Relaxed structures: amorphous Hf65Mg18Al17 oxide

A learned potential made each cell by melting and quenching, and DFT then relaxed it at 0 K.

A cell of the glass, with its volume free (Al6Hf24Mg7O64), relaxed in r2SCAN+rVV10:
101
Lattice="10.5944 0 0 0 10.5944 0 0 0 10.5944" pbc="T T T"
O 6.522 0.601 0.243
Hf 7.11 4.804 0.194
O 2.818 6.7 0.42
Hf 0.758 10.417 0.383
Mg 4.078 5.206 0.453
O 7.924 8.952 0.724
O 5.027 8.585 0.759
Hf 2.463 2.604 0.956
O 9.663 0.864 1.141
Hf 9.288 7.431 1.167
O 8.484 3.545 1.295
Al 1.339 5.927 1.351
O 7.344 6.484 1.43
Mg 7.018 2.121 1.501
O 0.556 3.191 1.53
Hf 3.254 8.265 1.662
O 0.089 8.84 1.681
Hf 6.389 9.753 1.75
O 1.956 0.661 1.904
O 5.475 4.875 1.872
O 10.206 5.718 1.936
O 2.55 4.758 1.997
O 3.744 2.524 2.559
Al 6.051 6.459 2.679
O 1.71 7.129 2.709
O 5.116 0.245 2.895
O 7.714 0.392 2.877
Al 9.471 0.69 2.921
O 4.251 6.891 2.9
Hf 9.88 3.944 2.966
Al 4.972 3.683 3.141
O 6.272 8.303 3.232
O 6.44 2.735 3.319
Hf 3.193 0.729 3.458
O 3.117 9.208 3.504
O 9.116 7.64 3.628
O 9.696 2.157 3.877
Hf 0.34 8.363 3.87
O 10.525 10.316 3.895
Hf 2.56 5.571 3.97
O 1.024 4.177 4.155
O 6.582 5.941 4.237
Hf 6.336 0.988 4.382
O 9.129 5.012 4.533
O 4.177 4.393 4.578
Hf 4.719 8.195 4.589
O 0.96 6.506 5.089
O 2.34 0.919 5.155
Hf 8.106 6.685 5.157
Mg 0.456 1.248 5.33
O 4.816 1.913 5.297
O 5.225 9.98 5.399
O 3.417 6.9 5.457
Hf 0.038 4.579 5.942
O 0.467 8.794 5.912
O 7.431 0.509 5.959
O 5.846 7.603 6.211
O 8.313 8.376 6.443
Hf 4.927 3.531 6.476
Mg 3.69 0.547 6.582
O 1.107 3.01 6.653
O 9.017 3.293 6.689
Hf 1.922 7.607 6.703
O 10.102 0.57 6.912
O 6.317 5.118 6.927
O 9.01 5.786 7
Hf 6.516 9.413 7.024
O 2.951 9.323 7.088
Hf 8.406 1.507 7.416
O 3.726 4.879 7.414
Al 7.775 4.298 7.501
O 1.143 5.501 7.47
Hf 9.833 9.289 7.531
O 6.582 2.743 7.637
O 3.784 2.386 7.785
Hf 5.018 6.485 7.808
O 5.17 0.107 8.103
Hf 2.154 3.763 8.207
O 0.533 7.76 8.307
O 7.986 10.12 8.27
O 3.161 7.235 8.49
O 5.75 8.254 8.615
Hf 10.002 5.894 8.834
Mg 3.935 9.256 8.867
O 8.34 4.474 9.194
Hf 5.237 1.676 9.422
O 8.68 1.758 9.379
O 0.324 4.152 9.377
O 10.185 9.778 9.534
O 5.652 5.873 9.738
Al 1.845 7.534 9.674
O 8.576 6.917 9.871
O 1.079 1.671 10.099
O 3.006 3.898 10.08
Mg 6.662 7.683 10.233
Mg 8.396 10.546 10.176
O 2.345 9.119 10.406
O 3.733 1.291 10.507
Hf 9.961 2.765 10.489
O 0.479 6.688 10.511
O 6.053 3.161 10.586

A cell of the glass, with its volume free (Al6Hf24Mg6O63), relaxed in r2SCAN+rVV10:
99
Lattice="10.5628 0 0 0 10.5628 0 0 0 10.5628" pbc="T T T"
Hf 2.385 7.641 0.09
O 1.989 1.43 0.164
O 10.108 10.012 0.273
O 0.927 4.21 0.446
Hf 2.75 3.303 0.701
Mg 5.922 0.816 0.831
O 4.627 2.392 0.878
O 3.795 6.568 0.991
O 0.678 6.992 0.998
O 9.69 1.882 1.216
O 2.121 9.387 1.206
O 5.872 5.101 1.283
Mg 7.519 6.416 1.301
Al 9.022 9.433 1.518
Hf 0.879 0.575 1.649
O 7.19 2.48 1.615
O 9.28 5.335 1.611
O 7.426 10.151 1.589
Hf 10.317 3.63 2.05
O 8.946 7.819 2.036
O 1.459 2.491 2.419
O 3.495 4.355 2.395
Hf 5.499 3.297 2.525
O 6.473 7.333 2.678
Hf 4.699 6.411 2.777
O 4.334 8.639 2.76
O 9.819 10.391 2.823
Hf 10.435 6.696 2.868
O 5.758 0.739 3.01
Hf 8.101 1.264 2.972
Al 2.647 9.035 2.979
O 2.01 7.327 3.083
Hf 6.188 9.269 3.117
O 2.007 0.135 3.288
O 0.808 4.867 3.409
O 9.277 2.825 3.616
O 4.138 2.476 3.908
O 5.788 4.862 3.877
Hf 2.359 3.518 3.984
O 6.892 2.478 4.292
O 7.806 10.082 4.373
O 8.975 5.847 4.457
O 0.044 7.748 4.647
Hf 8.172 4.068 4.846
O 4.294 6.81 4.849
Mg 9.666 9.487 4.754
O 2.533 9.016 4.947
Al 1.927 0.304 5.052
Hf 5.387 1.261 5.105
Hf 2.021 6.945 5.111
O 5.55 9.569 5.056
O 1.716 2.176 5.393
O 2.822 4.856 5.466
O 0.216 0.252 5.588
Hf 4.964 4.964 5.838
O 3.568 0.508 5.902
Al 9.577 6.747 5.95
Al 7.135 9.412 6.082
O 4.759 2.892 6.302
O 9.308 3.346 6.279
O 6.862 4.52 6.323
O 8.621 8.35 6.286
Hf 4.114 8.813 6.357
O 0.682 6.132 6.451
O 6.844 0.529 6.746
O 2.802 7.402 6.917
Hf 10.488 1.702 7.019
Hf 2.999 2.257 7.146
O 6.064 8.259 7.169
O 8.769 5.943 7.378
O 1.581 3.583 7.688
O 4.351 5.421 7.664
Hf 2.289 5.477 7.704
O 9.499 0.075 7.794
O 1.59 0.913 7.926
Hf 8.103 4.165 7.975
O 4.145 9.756 8.076
Mg 7.883 7.52 8.188
Al 7.747 0.657 8.334
O 8.811 2.226 8.413
O 3.919 1.733 8.794
Hf 10.244 9.287 9.03
O 7.596 9.488 8.97
O 6.389 4.301 9.075
Hf 5.622 8.847 9.233
O 1.651 9.075 9.221
O 1.505 6.277 9.308
O 4.1 7.468 9.355
O 9.534 7.499 9.365
Hf 2.98 0.11 9.513
Mg 5.336 2.75 9.523
O 6.784 1.404 9.679
O 3.593 4.311 9.815
O 8.964 4.387 9.805
Hf 5.075 5.728 9.924
O 6.665 7.113 9.936
Hf 10.322 5.777 10.22
Mg 8.306 2.521 10.437
O 4.684 10.055 10.561

A cell of the glass, with its volume free (Al6Hf23Mg7O62), relaxed in r2SCAN+rVV10:
98
Lattice="10.5963 0 0 0 10.5963 0 0 0 10.5963" pbc="T T T"
O 10.446 3.852 0.038
Hf 8.941 5.468 0.297
Al 4.394 5.708 0.349
O 7.687 1.633 0.436
O 2.318 3.011 0.43
Mg 2.803 8.232 0.382
Hf 6.632 7.959 0.8
O 8.311 9.175 0.88
O 4.587 7.32 1.039
Hf 10.305 9.033 0.959
Hf 4.828 0.139 1.331
Al 0.825 3.281 1.49
O 4.813 4.568 1.547
O 1.297 5.037 1.626
O 9.704 6.97 1.631
O 10.058 2.118 1.699
O 3.229 9.729 1.732
O 8.102 4.269 1.765
O 1.421 7.977 1.823
Mg 3.349 3.381 2.178
O 6.915 6.622 2.221
O 4.313 1.749 2.304
Hf 8.088 2.305 2.366
O 5.887 9.189 2.352
O 0.457 10.24 2.385
O 6.568 0.913 2.809
O 1.599 2.818 3.019
Hf 0.811 6.415 2.997
Al 2.002 9.366 3.037
Hf 6.129 4.939 3.095
Mg 4.682 7.865 3.214
Mg 8.478 6.997 3.271
Hf 0.51 1.317 3.641
Al 5.326 2.106 3.725
O 6.797 3.158 3.737
O 4.381 3.702 3.933
O 8.691 8.894 3.937
O 9.826 5.814 4.042
O 3.007 8.27 4.01
Hf 7.005 9.889 4.012
O 9.102 1.642 4.079
O 2.174 0.185 4.249
O 4.899 6.124 4.214
O 0.559 8.189 4.373
O 2.013 5.776 4.637
O 7.332 5.757 4.656
O 5.808 8.583 4.814
O 4.794 1.387 5.218
Hf 3.618 4.784 5.378
O 7.214 0.502 5.592
O 0.69 1.71 5.627
Hf 2.094 7.607 5.68
Hf 9.708 8.66 5.801
Hf 2.807 1.15 5.948
Hf 8.964 5.51 5.882
Hf 6.057 6.936 5.908
Hf 8.806 1.798 6.144
O 2.782 3.143 6.196
O 9.612 3.714 6.235
O 7.994 7.744 6.175
O 3.989 7.314 6.284
O 9.608 10.531 6.496
O 10.403 6.778 6.575
Al 5.956 1.099 6.736
O 5.001 5.143 6.87
O 6.985 2.622 6.985
Mg 0.814 3.124 7.049
O 1.17 9.023 6.954
O 4.263 0.426 7.279
O 7.493 5.64 7.353
O 2.114 6.417 7.531
O 5.815 7.918 7.909
O 1.847 1.056 7.987
O 9.786 1.877 8.098
O 6.679 0.201 8.23
Mg 7.795 7.508 8.195
O 9.51 8.618 8.221
Hf 0.123 10.513 8.232
Hf 6.377 4.147 8.287
Hf 4.026 6.659 8.264
Hf 0.614 7.449 8.44
O 1.693 3.75 8.672
Hf 4.945 9.786 8.685
O 4.76 3.017 8.751
O 3.515 8.393 9.128
Hf 3.051 2.252 9.25
O 8.052 3.973 9.539
O 5.364 5.605 9.481
O 0.036 6.045 9.706
O 0.94 8.885 9.902
O 9.812 0.252 10.047
Hf 9.263 2.346 10.017
Mg 7.711 10.498 10.019
O 4.003 0.591 10.073
Al 1.407 4.807 10.08
O 2.838 5.922 10.107
O 7.783 6.861 10.079
O 5.964 9.63 10.434

A cell of the glass, with its volume free (Al6Hf23Mg6O61), relaxed in r2SCAN+rVV10:
96
Lattice="10.4035 0 0 0 10.4035 0 0 0 10.4035" pbc="T T T"
O 1.185 3.503 0.146
O 2.532 8.687 0.064
O 4.669 0.264 0.236
O 8.798 2.582 0.278
Al 7.536 1.281 0.388
O 1.698 0.744 0.454
O 3.732 3.356 0.549
O 7.587 4.843 0.634
Mg 0.918 5.437 0.72
O 6.336 2.443 0.996
O 5.391 7.854 1.057
O 7.403 10.046 1.083
O 8.309 7.433 1.201
O 5.011 5.512 1.325
Al 1.467 2.247 1.395
O 2.483 6.397 1.508
Hf 1.215 9.383 1.49
Mg 4.572 1.755 1.599
Hf 6.8 6.324 1.914
O 9.799 10.401 2.019
Hf 8.61 3.511 2.15
O 10.05 5.056 2.226
O 2.8 1.884 2.587
O 0.135 2.524 2.569
O 0.263 7.973 2.625
Hf 8.617 8.923 2.559
O 3.178 8.941 2.664
Hf 3.693 7.022 2.88
O 8.056 1.767 3.082
O 7.022 4.559 3.064
O 5.109 1.188 3.484
O 1.345 10.322 3.458
O 6.935 9.488 3.629
O 5.549 6.688 3.699
Al 0.237 5.171 3.845
Hf 9.995 1.05 3.906
O 7.907 7.131 3.917
Hf 3.355 0.144 4.004
Mg 2.875 3.091 4.078
O 3.997 4.684 4.151
Al 5.704 4.903 4.168
O 2.43 6.916 4.374
Hf 6.817 0.914 4.489
Hf 0.826 8.377 4.515
O 9.522 9.449 4.517
O 9.336 4.142 4.637
O 1.492 4.33 4.728
O 10.31 6.551 4.963
Hf 6.349 8.197 5.084
O 4.615 9.24 5.12
O 3.283 1.71 5.449
O 8.612 1.506 5.455
O 0.693 1.756 5.524
Hf 8.439 5.811 5.493
O 6.622 4.742 5.643
O 2.195 9.534 5.583
Hf 2.791 5.494 5.903
O 6.23 1.792 6.304
Hf 10.372 3.42 6.321
O 4.646 6.911 6.314
O 7.139 9.721 6.262
O 7.231 7.021 6.625
Mg 1.826 0.757 6.729
O 4.17 4.281 6.802
Hf 3.526 8.597 6.905
O 2.134 7.072 6.992
Hf 4.453 2.069 7.097
O 9.305 5.078 7.211
O 1.498 4.379 7.297
Hf 8.007 1.079 7.371
Hf 5.751 5.508 7.365
Mg 8.21 8.532 7.466
O 4.103 0.138 7.574
O 9.419 10.184 7.797
O 9.291 2.62 7.907
Mg 0.67 6.142 8.076
O 9.867 7.676 8.093
O 1.768 9.615 8.075
O 2.438 1.916 8.294
O 6.968 4.359 8.593
Al 0.184 9.188 8.619
O 4.783 2.946 8.834
O 4.424 8.423 8.864
O 4.766 5.628 9.123
O 7.06 0.709 9.152
Hf 2.721 3.725 9.221
O 7.49 8.072 9.226
Hf 8.793 4.152 9.255
Hf 3.088 0.038 9.474
O 2.166 5.763 9.461
O 9.812 5.805 9.821
Al 9.055 7.478 9.927
Hf 3.655 6.943 10.228
Hf 6.102 9.243 10.154
O 10.28 8.777 10.324
Hf 5.613 4.046 10.38

A cell of the glass, with its volume free (Al6Hf24Mg7O64), relaxed in r2SCAN+rVV10:
101
Lattice="10.5119 0 0 0 10.5119 0 0 0 10.5119" pbc="T T T"
O 2.897 2.865 0.099
O 4.773 5.894 0.151
O 6.678 10.014 0.213
O 1.418 10.453 0.241
Al 10.289 0.433 0.354
O 0.332 4.036 0.441
Hf 0.255 6.328 0.367
Hf 5.138 3.767 0.566
O 3 8.058 0.689
O 3.86 0.246 0.924
Hf 8.797 3.46 1.125
Hf 8.286 8.997 1.094
O 7.224 7.381 1.205
O 9.048 5.514 1.258
O 10.159 8.045 1.505
O 7.559 1.624 1.572
O 6.808 4.303 1.605
Al 2.342 0.365 1.726
Hf 5.723 0.47 1.734
Hf 1.938 3.882 1.71
Hf 3.613 6.638 1.843
O 9.738 10.434 1.95
O 1.541 5.991 1.951
O 3.827 4.515 2.086
O 1.627 1.884 2.228
O 4.976 2.326 2.19
Hf 7.373 5.994 2.66
O 9.587 2.642 2.79
O 7.435 9.877 2.755
O 5.379 6.696 2.937
Al 0.244 9.256 2.934
O 1.965 9.712 2.937
O 5.036 9.748 3.185
Hf 8.442 1.039 3.526
O 1.284 4.096 3.706
Mg 1.207 6.287 3.91
O 3.057 6.989 3.891
Hf 0.695 2.192 4.038
O 8.881 5.3 4.039
O 7.761 7.56 3.978
Hf 4.857 3.015 4.071
O 6.887 2.401 4.192
O 0.134 8.057 4.243
O 10.38 0.227 4.263
Mg 3.448 9.918 4.253
O 3.414 1.528 4.37
O 6.211 4.807 4.377
Hf 6.491 9.128 4.552
Hf 4.631 6.115 4.807
O 3.606 4.404 4.902
O 7.567 0.16 5.168
O 9.399 2.502 5.236
Hf 7.942 3.888 5.161
Hf 9.245 7.005 5.344
Mg 1.825 4.378 5.799
O 5.345 7.723 5.833
Mg 0.575 9.518 5.827
O 4.999 10.109 5.758
O 1.452 2.384 5.922
O 0.583 5.934 5.894
O 2.504 9.939 6.076
O 4.95 2.571 6.251
O 7.829 8.363 6.327
Hf 3.213 1.384 6.424
Mg 6.312 0.96 6.563
O 8.208 5.647 6.568
Mg 10.261 1.844 6.881
O 5.12 5.476 6.914
O 10.213 8.011 6.967
O 7.253 3.379 7.082
O 10.319 0.036 7.292
Hf 3.981 8.99 7.306
Al 5.539 3.823 7.406
Hf 6.691 6.985 7.386
O 2.64 7.308 7.541
O 2.343 4.696 7.663
Al 0.831 6.813 7.694
O 4.623 0.593 7.864
Hf 8.848 9.375 7.918
O 7.582 0.519 8.011
O 10.172 3.241 8.129
O 2.34 1.946 8.271
Hf 8.568 4.53 8.386
O 5.03 7.627 8.531
Hf 3.747 5.861 8.723
O 10.258 5.691 8.806
O 6.968 5.632 8.889
O 7.642 8.04 8.897
O 3.039 9.7 8.943
O 4.717 3.931 8.954
Hf 1.409 3.663 9.085
O 0.78 7.803 9.449
Hf 3.69 1.117 9.578
O 7.739 3.33 9.81
Hf 7.588 1.23 9.872
O 9.141 9.972 9.941
O 2.204 5.429 10.061
Mg 6.281 7.089 10.097
Al 2.011 8.873 10.053
O 5.572 1.811 10.23
O 9.568 1.897 10.434

A cell of the glass, with its volume free (Al6Hf23Mg6O61), relaxed in r2SCAN+rVV10:
96
Lattice="10.4821 0 0 0 10.4821 0 0 0 10.4821" pbc="T T T"
Hf 8.939 8.567 0.214
O 2.44 7.169 0.261
O 1.936 2.146 0.591
Hf 7.652 2.989 0.634
O 3.166 4.678 0.644
O 9.501 2.098 0.734
O 5.595 2.314 0.759
O 2.666 10.143 0.88
Hf 6.62 6.104 1.01
Al 4.227 9.031 0.968
O 5.847 7.989 1.077
O 0.154 9.807 1.167
Hf 0.487 3.467 1.27
O 5.319 10.421 1.458
O 8.112 9.798 1.648
O 8.447 6.901 1.696
Al 1.713 8.932 1.843
O 6.705 4.335 1.941
Hf 2.757 6.148 2.019
Al 2.151 1.059 2.06
Hf 9.404 0.685 2.316
O 3.409 8.188 2.322
O 9.267 4.143 2.436
O 1.116 4.98 2.486
O 4.777 5.987 2.465
O 7.653 1.926 2.59
Mg 6.568 9.167 2.618
Hf 5.449 1.647 2.74
O 0.76 7.674 2.697
O 0.739 2.045 2.865
O 3.49 1.645 3.042
Hf 9.8 6.161 3.108
O 1.81 10.089 3.277
Hf 7.659 3.837 3.713
O 5.822 0.151 3.991
O 9.701 0.006 4.123
O 5.732 3.166 4.118
O 7.974 5.716 4.199
O 2.63 6.458 4.186
Hf 4.587 7.035 4.18
O 6.374 8.01 4.271
Mg 1.147 3.413 4.386
O 9.489 7.65 4.508
Hf 0.478 9.055 4.494
Mg 3.125 0.39 4.663
O 0.084 5.113 4.923
O 3.918 8.806 5.117
O 2.677 4.183 5.457
O 5.138 5.691 5.508
O 8.313 3.251 5.567
Hf 4.622 3.757 5.661
Hf 7.901 7.238 5.711
Hf 5.835 9.612 5.705
O 3.926 1.79 5.846
O 7.837 9.367 5.753
O 1.485 10.432 5.94
Hf 1.797 5.941 5.958
O 1.165 7.915 6.12
O 0.484 2.868 6.242
Al 9.589 4.376 6.308
Al 0.458 1.16 6.761
O 8.346 5.613 6.936
Hf 2.801 8.88 7.048
O 9.2 0.948 7.052
O 6.249 7.984 7.12
O 4.354 10.119 7.145
O 6.544 0.636 7.165
O 5.75 3.074 7.201
Al 4.78 1.386 7.331
O 9.088 7.946 7.345
Hf 7.696 2.411 7.388
O 0.45 5.334 7.464
O 3.035 6.814 7.54
Hf 8.294 9.769 7.698
O 9.224 3.583 8.052
Mg 0.286 8.123 8.293
O 1.068 1.476 8.396
Hf 0.935 3.452 8.356
O 2.829 4.029 8.618
O 1.829 9.211 8.64
Hf 9.088 5.667 8.922
O 4.371 1.547 9.034
Hf 5.922 7.912 9.065
O 9.741 9.68 9.181
O 7.338 1.86 9.407
Hf 3.201 5.874 9.442
O 7.178 9.562 9.459
O 5.156 6.13 9.721
O 7.654 7.102 9.717
O 4.588 9.252 9.692
O 10.175 7.097 9.844
Mg 1.152 0.112 9.857
Hf 5.773 0.578 10.021
O 0.2 4.405 9.991
O 7.77 4.718 10.162
Mg 3.619 2.922 10.258
